Relaxed structures from a DFT study of a C dangling bond (backed by three Si, a C adatom over a second-layer C) near the interface of nitrided SiO2 on the polar faces of 4H-SiC

They can include metastable forms and reference structures, such as a clean host or a free molecule. Learned potentials proposed many of the starting structures, and made any amorphous part.

A periodic cell (C166H5N26O124Si244, charge +1), relaxed in HSE06:
565
Lattice="10.6704 11.089 0 -11.524 11.089 0 -0.4669 -0.38 26.8402" pbc="T T T"
C -3.534 11.788 0.562
C 7.565 11.787 0.564
C 3.289 7.29 0.708
C 0.206 7.942 0.696
C -9.491 13.149 0.734
C 1.606 13.148 0.732
C 2.863 18.38 0.707
C -0.221 19.033 0.697
C -0.965 2.938 0.825
C -4.759 6.516 0.768
C -1.393 14.027 0.821
C -5.186 17.604 0.768
C 1.216 5.057 0.891
N -2.723 8.784 0.915
N 8.376 8.785 0.915
N -5.691 9.566 0.897
N 5.408 9.564 0.898
N -0.552 10.967 0.923
N 10.546 10.969 0.926
C 0.789 16.147 0.886
N -1.848 5.822 1.037
N -8.646 10.248 0.969
N 2.452 10.247 0.967
N -6.516 12.465 0.954
N 4.583 12.464 0.952
N -4.428 14.696 0.999
N 6.671 14.696 1
N -7.329 15.372 1.003
N 3.77 15.372 1
N -2.275 16.911 1.034
Si -6.07 7.853 1.305
Si 5.028 7.852 1.305
Si 1.993 8.548 1.349
Si -1.05 9.285 1.315
Si -3.993 10.006 1.276
Si 7.106 10.006 1.277
Si -1.793 12.221 1.327
Si 9.305 12.222 1.331
Si 1.565 19.638 1.35
Si -1.476 20.375 1.317
Si 0.767 3.33 1.448
Si 2.947 5.516 1.447
Si -3.05 7.075 1.425
Si -6.957 10.757 1.387
Si 4.141 10.757 1.386
Si -9.945 11.413 1.381
Si 1.152 11.412 1.378
Si -4.84 12.99 1.371
Si 6.258 12.99 1.371
Si -7.763 13.677 1.387
Si 3.335 13.677 1.384
Si 0.34 14.42 1.443
Si 2.521 16.605 1.444
Si -3.477 18.164 1.423
Si -2.32 4.134 1.456
Si -0.16 6.247 1.488
Si -2.747 15.224 1.453
Si -5.681 15.866 1.458
Si 5.418 15.866 1.457
Si -0.587 17.337 1.485
C -6.104 7.773 3.217
C 4.993 7.772 3.218
C 1.992 8.495 3.246
C -0.971 9.236 3.227
C -3.968 10.029 3.203
C 7.13 10.029 3.205
C -1.84 12.221 3.23
C 9.258 12.222 3.235
C 1.565 19.586 3.246
C -1.398 20.327 3.229
C 0.747 3.332 3.315
C -2.264 4.086 3.322
C 2.882 5.563 3.315
C -0.12 6.286 3.339
C -3.119 7.056 3.299
C -6.956 10.733 3.272
C 4.142 10.732 3.27
C -9.945 11.468 3.271
C 1.152 11.467 3.266
C -4.813 12.944 3.261
C 6.285 12.944 3.262
C -7.811 13.68 3.282
C 3.287 13.68 3.277
C 0.32 14.422 3.309
C -2.692 15.176 3.318
C -5.668 15.917 3.323
C 5.431 15.917 3.322
C 2.456 16.653 3.311
C -0.547 17.376 3.336
C -3.546 18.145 3.296
Si 0.3 1.604 3.902
Si 2.454 3.829 3.93
Si -0.549 4.56 3.939
Si -3.539 5.328 3.937
Si 4.582 6.063 3.921
Si 1.59 6.786 3.922
Si -1.408 7.537 3.919
Si -4.399 8.298 3.873
Si 6.698 8.298 3.872
Si -7.388 9.005 3.876
Si 3.709 9.005 3.876
Si 0.722 9.738 3.883
Si -2.259 10.486 3.857
Si 8.838 10.487 3.86
Si -5.247 11.229 3.892
Si 5.85 11.229 3.891
Si -8.237 11.958 3.908
Si 2.86 11.958 3.904
Si -0.127 12.693 3.895
Si -3.117 13.441 3.902
Si 7.981 13.441 3.905
Si -6.098 14.177 3.913
Si 5 14.178 3.91
Si 2.027 14.918 3.924
Si -0.976 15.649 3.933
Si -3.967 16.417 3.934
Si 4.156 17.152 3.917
Si 1.164 17.876 3.919
Si -1.835 18.627 3.917
Si 0.295 20.828 3.887
C 0.3 1.608 5.796
C 2.446 3.834 5.815
C -0.548 4.568 5.82
C -3.539 5.323 5.819
C 4.577 6.063 5.809
C 1.587 6.791 5.813
C -1.409 7.535 5.807
C -4.403 8.282 5.78
C 6.694 8.283 5.78
C -7.387 9.003 5.783
C 3.71 9.004 5.782
C 0.726 9.736 5.781
C -2.262 10.479 5.762
C 8.836 10.482 5.768
C -5.249 11.226 5.792
C 5.848 11.227 5.791
C -8.235 11.962 5.803
C 2.862 11.962 5.796
C -0.128 12.696 5.787
C -3.113 13.439 5.793
C 7.985 13.439 5.799
C -6.094 14.181 5.803
C 5.005 14.182 5.798
C 2.02 14.924 5.806
C -0.976 15.658 5.812
C -3.968 16.414 5.814
C 4.153 17.152 5.803
C 1.16 17.88 5.808
C -1.837 18.627 5.803
C 0.3 20.828 5.787
Si 0.736 3.334 6.419
Si -2.263 4.081 6.416
Si 2.873 5.563 6.425
Si -0.126 6.303 6.419
Si -3.119 7.05 6.422
Si -6.103 7.784 6.42
Si 4.994 7.785 6.42
Si 2.007 8.515 6.423
Si -0.98 9.259 6.412
Si -3.968 9.998 6.408
Si 7.128 9.998 6.408
Si -6.955 10.727 6.415
Si 4.14 10.729 6.414
Si -9.942 11.461 6.408
Si 1.154 11.459 6.399
Si -1.835 12.198 6.395
Si 9.263 12.201 6.404
Si -4.817 12.948 6.419
Si 6.278 12.948 6.418
Si -7.799 13.688 6.421
Si 3.3 13.689 6.413
Si 0.309 14.424 6.41
Si -2.691 15.173 6.408
Si -5.672 15.912 6.425
Si 5.424 15.912 6.423
Si 2.449 16.652 6.417
Si -0.555 17.393 6.412
Si -3.546 18.139 6.42
Si 1.581 19.601 6.425
Si -1.407 20.347 6.414
C -1.407 1.11 8.29
C 0.736 3.337 8.308
C -2.267 4.086 8.296
C -5.251 4.822 8.312
C 2.872 5.562 8.311
C -0.13 6.306 8.303
C -3.117 7.046 8.316
C -6.105 7.778 8.312
C 4.992 7.779 8.312
C -9.092 8.512 8.324
C 2.005 8.514 8.322
C -0.979 9.262 8.307
C -3.971 9.995 8.303
C 7.126 9.995 8.303
C -6.957 10.726 8.313
C 4.138 10.728 8.312
C -9.938 11.46 8.296
C 1.157 11.455 8.28
C -1.835 12.193 8.275
C -4.818 12.952 8.309
C 6.277 12.952 8.308
C -7.796 13.691 8.307
C 3.305 13.693 8.292
C 0.309 14.426 8.293
C -2.697 15.179 8.281
C -5.676 15.911 8.314
C 2.451 16.652 8.296
C -0.561 17.399 8.289
C -3.543 18.135 8.314
C -1.405 20.35 8.309
Si -0.994 2.841 8.885
Si -3.971 3.592 8.93
Si 1.161 5.086 8.908
Si -1.832 5.808 8.93
Si -4.827 6.547 8.941
Si 3.288 7.285 8.949
Si 0.293 8.027 8.945
Si -2.685 8.775 8.936
Si -5.676 9.494 8.943
Si 5.419 9.497 8.942
Si -8.665 10.233 8.95
Si -11.641 10.981 8.933
Si -0.543 10.986 8.931
Si -3.536 11.718 8.931
Si 7.555 11.718 8.928
Si -6.524 12.452 8.934
Si 4.567 12.456 8.935
Si -9.497 13.175 8.906
Si 1.607 13.168 8.884
Si -1.431 13.927 8.862
Si -4.392 14.682 8.932
Si -7.377 15.417 8.946
Si 3.715 15.416 8.945
Si 0.736 16.186 8.887
Si -2.256 16.894 8.93
Si -5.251 17.637 8.94
Si -0.135 19.11 8.948
Si -3.113 19.862 8.936
Si -7.809 7.278 8.954
Si 2.429 10.239 8.95
C 1.618 13.157 10.744
C -1.439 13.925 10.711
C 0.738 16.198 10.748
C -0.995 2.842 10.755
C -3.966 3.597 10.824
C 1.16 5.091 10.791
C -1.829 5.805 10.833
C -4.825 6.546 10.837
C -2.683 8.783 10.83
C -5.683 9.483 10.845
C 5.412 9.486 10.842
C -11.634 10.99 10.84
C -0.535 10.995 10.836
C -3.535 11.723 10.828
C 7.554 11.723 10.824
C -6.528 12.451 10.829
C 4.563 12.456 10.831
C -9.493 13.171 10.79
C -4.384 14.688 10.827
C -2.252 16.891 10.831
C -5.249 17.636 10.837
C -3.111 19.87 10.83
C -7.818 7.269 10.86
C 3.28 7.279 10.855
C 0.28 8.026 10.852
C -8.67 10.226 10.861
C 2.422 10.232 10.862
C -7.374 15.42 10.856
C 3.717 15.418 10.854
C -0.149 19.106 10.858
Si 0.305 14.425 11.137
Si 0.73 3.336 11.239
Si -1.402 1.132 11.414
Si -2.25 4.071 11.415
Si -3.114 7.055 11.428
Si -3.979 10.003 11.449
Si 7.115 9.998 11.445
Si -1.814 12.236 11.431
Si -4.819 12.964 11.433
Si 6.265 12.963 11.432
Si -7.802 13.687 11.442
Si -2.656 15.154 11.432
Si -3.532 18.137 11.43
Si -5.24 4.825 11.471
Si 2.857 5.557 11.468
Si -0.127 6.297 11.467
Si -6.114 7.752 11.489
Si 4.989 7.755 11.486
Si -9.114 8.49 11.48
Si 1.985 8.503 11.478
Si -0.982 9.289 11.468
Si -6.954 10.723 11.456
Si 4.138 10.729 11.456
Si -9.93 11.469 11.485
Si 1.162 11.487 11.498
Si 3.274 13.691 11.457
Si -5.651 15.914 11.473
Si 2.415 16.629 11.487
Si -0.548 17.364 11.485
Si -1.409 20.364 11.469
C 0.307 14.418 12.861
C 0.736 3.332 13.02
C -1.4 1.156 13.313
C -2.23 4.055 13.333
C -3.107 7.067 13.292
C -3.99 10.014 13.335
C 7.101 10.009 13.332
C -6.961 10.713 13.347
C 4.134 10.715 13.346
C -1.795 12.264 13.329
C -4.833 12.974 13.303
C 6.252 12.977 13.302
C -2.618 15.14 13.35
C -3.525 18.15 13.293
C -5.203 4.834 13.387
C 2.842 5.535 13.404
C -0.133 6.291 13.419
C -6.134 7.722 13.411
C 4.97 7.728 13.408
C -9.13 8.478 13.365
C 1.966 8.488 13.363
C -0.989 9.324 13.378
C -7.806 13.69 13.352
C 3.258 13.703 13.365
C -5.611 15.925 13.388
C 2.393 16.59 13.424
C -0.556 17.34 13.438
C -1.416 20.399 13.379
C -9.921 11.48 13.477
C 1.164 11.507 13.487
Si 0.31 1.686 13.835
Si 2.366 3.788 13.817
Si -0.497 4.509 13.84
Si -2.71 2.357 13.921
Si -3.463 5.349 13.915
Si -7.418 8.98 13.925
Si 3.683 8.988 13.923
Si 8.785 10.531 13.941
Si -2.299 10.565 13.94
Si -5.267 11.254 13.941
Si 5.822 11.253 13.941
Si -0.068 12.932 13.886
Si -3.11 13.449 13.919
Si 1.781 14.825 13.878
Si -0.799 15.471 13.891
Si -3.849 16.424 13.917
Si -1.441 7.613 13.951
Si -4.407 8.273 13.964
Si 6.7 8.264 13.963
Si -8.18 11.971 14.004
Si 2.905 11.981 14
Si -6.071 14.221 13.99
Si 4.985 14.22 13.987
Si -1.847 18.667 13.953
Si -6.556 5.963 14.054
Si 4.577 5.978 14.052
Si 1.569 6.751 14.079
Si -10.382 9.714 14.064
Si 0.716 9.749 14.063
Si 1.137 17.816 14.083
C 0.72 3.33 14.686
C 0.307 14.389 15.175
H -4.388 8.264 15.444
H 6.712 8.263 15.442
O -3.129 5.453 15.518
O -7.62 8.946 15.545
O 3.483 8.941 15.543
O -3.561 16.548 15.528
O -2.701 2.191 15.553
O -2.552 10.745 15.572
O 8.547 10.745 15.568
O -7.886 12.074 15.62
O 3.215 12.062 15.621
O -3.137 13.283 15.556
O 4.544 5.671 15.684
N -1.598 7.781 15.661
N -5.226 11.51 15.681
N 5.873 11.509 15.679
N -6.149 14.2 15.744
N 4.947 14.197 15.745
O 4.12 16.762 15.691
N -2.02 18.87 15.662
N 1.639 6.792 15.847
N 0.735 9.419 15.804
N 0.305 20.515 15.804
N 1.205 17.887 15.86
Si 7.491 11.847 16.187
Si -3.604 11.851 16.187
Si -8.971 8.439 16.287
Si 2.131 8.438 16.281
Si -6.466 12.563 16.289
Si 4.627 12.561 16.287
H 0.291 14.36 16.263
Si -2.094 6.314 16.417
Si -2.531 17.413 16.428
O -0.713 5.43 16.629
Si -0.617 8.773 16.692
Si -6.507 15.589 16.734
Si 4.587 15.587 16.734
O -1.161 16.539 16.691
Si -1.048 19.866 16.694
Si 0.618 6.244 17.164
Si 0.185 17.349 17.179
O -4.964 5.182 17.696
O -2.843 6.735 17.75
O 0.02 7.663 17.699
O -5.395 16.275 17.699
O -3.299 17.865 17.743
O -0.397 18.776 17.714
O 2.578 8.421 17.806
O -8.522 8.451 17.812
O -1.3 9.694 17.825
O -3.615 11.963 17.764
O 7.486 11.962 17.762
O -7.594 15.021 17.833
O 3.506 15.021 17.84
O -1.744 20.789 17.82
O -6.619 12.614 17.9
O 4.478 12.609 17.9
Si -4.202 6.341 18.521
Si -4.64 17.44 18.524
O 1.148 5.649 18.595
O 0.729 16.75 18.605
O -5.1 7.679 18.682
O 5.965 7.673 18.698
O 0.3 0.647 18.816
O -0.155 11.756 18.833
Si -7.524 13.678 18.756
Si 3.571 13.673 18.754
O 2.087 13.072 18.945
O -9.002 13.075 18.962
Si -1.08 10.476 19.22
Si -1.501 21.565 19.215
Si 2.46 8.855 19.343
O -5.075 10.339 19.301
O 6.036 10.334 19.305
Si -3.904 11.465 19.265
Si 7.199 11.468 19.266
Si -8.624 8.856 19.357
O -9.005 10.425 19.402
O 2.056 10.418 19.353
Si -9.794 11.83 19.574
Si 1.292 11.832 19.561
Si -5.549 8.834 19.728
Si 5.533 8.84 19.736
O -2.531 10.816 19.763
O 8.582 10.845 19.767
O -3.652 5.799 19.929
O -4.073 16.893 19.924
Si 0.68 6.369 20.02
O -7.138 8.75 19.964
O 3.941 8.782 19.965
Si 0.258 17.466 20.029
O -0.954 6.197 20.116
O 1.423 7.832 20.066
O -4.102 12.806 20.135
O 6.984 12.81 20.132
O -1.378 17.295 20.121
O 1.006 18.926 20.079
O -6.899 13.882 20.221
O 4.185 13.866 20.224
O -0.375 9.83 20.566
O -0.8 20.916 20.561
Si -2.713 16.593 20.75
Si -2.289 5.5 20.752
O -2.595 14.966 20.847
O -2.173 3.874 20.852
O -4.867 8.466 21.134
O 6.202 8.464 21.146
O -10.114 11.971 21.167
O 1.005 11.961 21.162
Si -3.185 2.697 21.334
Si -3.604 13.788 21.333
O 1.192 5.67 21.392
O 0.766 16.759 21.398
Si -6.392 13.7 21.743
Si 4.697 13.695 21.745
Si -10.889 10.693 21.831
Si 0.216 10.695 21.831
O -4.974 14.47 21.884
O 6.115 14.467 21.883
O -2.526 6.104 22.22
O -3.469 10.413 22.162
O 7.617 10.409 22.155
O -6.078 12.165 22.169
O 5.015 12.161 22.177
O -2.955 17.192 22.22
O -2.464 1.828 22.497
Si -4.473 9.205 22.497
Si 6.614 9.204 22.504
O -2.883 12.923 22.499
O -0.573 0.062 22.774
O -9.835 9.933 22.8
O 1.264 9.93 22.802
O -0.988 11.166 22.772
O -7.527 14.208 22.756
O 3.564 14.207 22.758
Si 1.295 5.776 22.998
Si -2.546 11.422 23.006
Si 8.541 11.415 23.003
Si 0.868 16.868 23.003
O -5.757 9.815 23.253
O 5.34 9.816 23.274
O -3.749 8.145 23.429
O 7.348 8.144 23.428
O 1.844 4.363 23.522
Si -3.361 6.595 23.492
O 2.34 6.913 23.462
Si -6.229 11.324 23.543
O 1.415 15.456 23.531
Si -3.789 17.683 23.491
O 1.914 18.006 23.462
Si 4.865 11.326 23.555
O -4.693 5.699 23.689
O -5.122 16.788 23.689
O -0.089 6.104 23.754
O -0.517 17.199 23.756
O -7.788 11.302 23.879
O 3.306 11.3 23.89
Si 3.191 3.662 24.035
Si 2.763 14.752 24.038
Si -9.057 10.365 24.161
Si 2.037 10.362 24.166
O -2.896 11.105 24.572
O 8.188 11.099 24.567
O -6.512 7.317 24.691
O 4.583 7.316 24.69
O 4.197 4.684 24.78
Si -5.803 5.865 24.84
Si 5.292 5.865 24.839
O -2.45 6.533 24.805
Si -8.107 7.526 24.8
Si 2.988 7.522 24.8
O -5.374 11.95 24.79
O 5.717 11.958 24.799
O 3.772 15.772 24.782
O -2.879 17.622 24.805
O -8.538 9.057 24.928
O 2.553 9.052 24.932
Si -0.967 6.045 25.11
O -10.003 11.232 25.135
O 1.089 11.23 25.135
O -8.874 13.634 25.074
O 2.221 13.633 25.074
Si -1.396 17.136 25.111
O -0.044 2.168 25.237
O -0.473 13.258 25.234
O -2.814 2.358 25.372
O -3.245 13.45 25.37
O -1.119 4.47 25.495
Si -3.915 11.951 25.523
Si 7.181 11.95 25.525
O -1.546 15.56 25.493
Si 1.434 1.66 25.694
Si 1.005 12.749 25.693
Si -1.356 2.91 25.847
Si -1.785 14 25.844
O 2.544 6.715 26.145
O -0.296 7.135 26.145
O 2.116 17.809 26.144
O -0.725 18.227 26.145
O -4.991 5.874 26.229
O -5.42 16.962 26.229
H 0.788 4.682 26.642
H 0.361 15.773 26.637
